Orthorhombic Rb2PdCl2FBr from first principles

Rb2PdCl2FBr was built from K2PdF3Br (Amm2; itself a constructed crystal) by replacing K by Rb, then replacing 66.7% of the F by Cl in an ordered pattern.

We optimised the atoms and lattice with plane-wave HSE06 in our DFT code, keeping the symmetry. We then ran G0W0@r2SCAN (VASP) on the result. For comparison we relaxed it with r2SCAN (our DFT code).

Computing times, on virtual CPUs of a shared AMD EPYC server
Method | k-points | One run
HSE06 (our DFT code) | 7×4×4 | 1.9 min on 2 CPUs
r2SCAN (our DFT code) | 7×4×4 | 60 s on 1 CPU
DD-RSH-CAM (our DFT code) | 4×2×2 | 66 s on 1 CPU
G0W0@r2SCAN (VASP) | 4×2×2 | not given
evGW@r2SCAN (VASP) | 3×2×2 | not given
G0W0+BSE (VASP) | 7×4×4 | not given
One run is the wall time to compute the 7-atom cell from scratch, at fixed geometry with those k-points, plus any analysis of its bands, orbitals and charges, which differs between methods. One run of DD-RSH-CAM (our DFT code) leaves out the run for its permittivity. The time of a method with +BSE in its name includes its semilocal bands and screening, but not the run whose gap it borrows.

The cell's proportions changed by 34% as it relaxed. The G0W0@r2SCAN gap is rough, as its basis and k-mesh aren't fully converged. The formation energy's elemental references include the Br2 molecule.

Property | Method and value
Band gap (eV) | HSE06 gives 3.10, G0W0@r2SCAN gives 4.37, r2SCAN gives 1.71
Formation energy (eV/atom) | HSE06 gives −1.697, r2SCAN gives −1.769
Volume per atom (Å³) | HSE06 gives 31.16, r2SCAN gives 29.88
Harmonic-mean electron mass (m_e) | r2SCAN gives 1.203

In HSE06 the gap is direct. evGW@r2SCAN tends to overestimate gaps. The self-consistent evGW@r2SCAN in the program VASP gives a band gap of 5.46 eV. The hybrid DD-RSH-CAM in our DFT code disagrees on the band gap, giving 5.89 eV. Excitons were added by the Bethe-Salpeter equation (G0W0+BSE, in VASP), on r2SCAN bands moved rigidly to the gap of G0W0@r2SCAN. In tests, such excitons' binding energies lay 10 to 90% above those of published calculations. The ions are held still. In a polar crystal their screening weakens the real binding, at times severalfold if it is well under 1 eV. In G0W0+BSE, the lowest direct exciton's binding energy is 3.19 eV. The binding energy counts from the smallest direct gap, and that exciton is dark or weak.

At 0 K, HSE06 finds no imaginary vibration at the zone centre.

The crystal is orthorhombic (Amm2). Its primitive cell in extended XYZ format, in Å:
7
Lattice="4.2241 0 0 0 4.9204 5.247 0 -4.9204 5.247" pbc="T T T"
F 2.112 0 0.844
Cl 2.112 2.308 2.853
Cl 2.112 -2.308 2.853
Rb 0 -2.841 5.49
Rb 0 2.841 5.49
Br 2.112 0 5.27
Pd 2.112 0 2.875

Rb has 2 Br at 3.55, 4 Cl at 3.37 to 3.42 and 2 F at 3.02 Å; Pd has 1 Br at 2.39, 2 Cl at 2.31 and 1 F at 2.03 Å.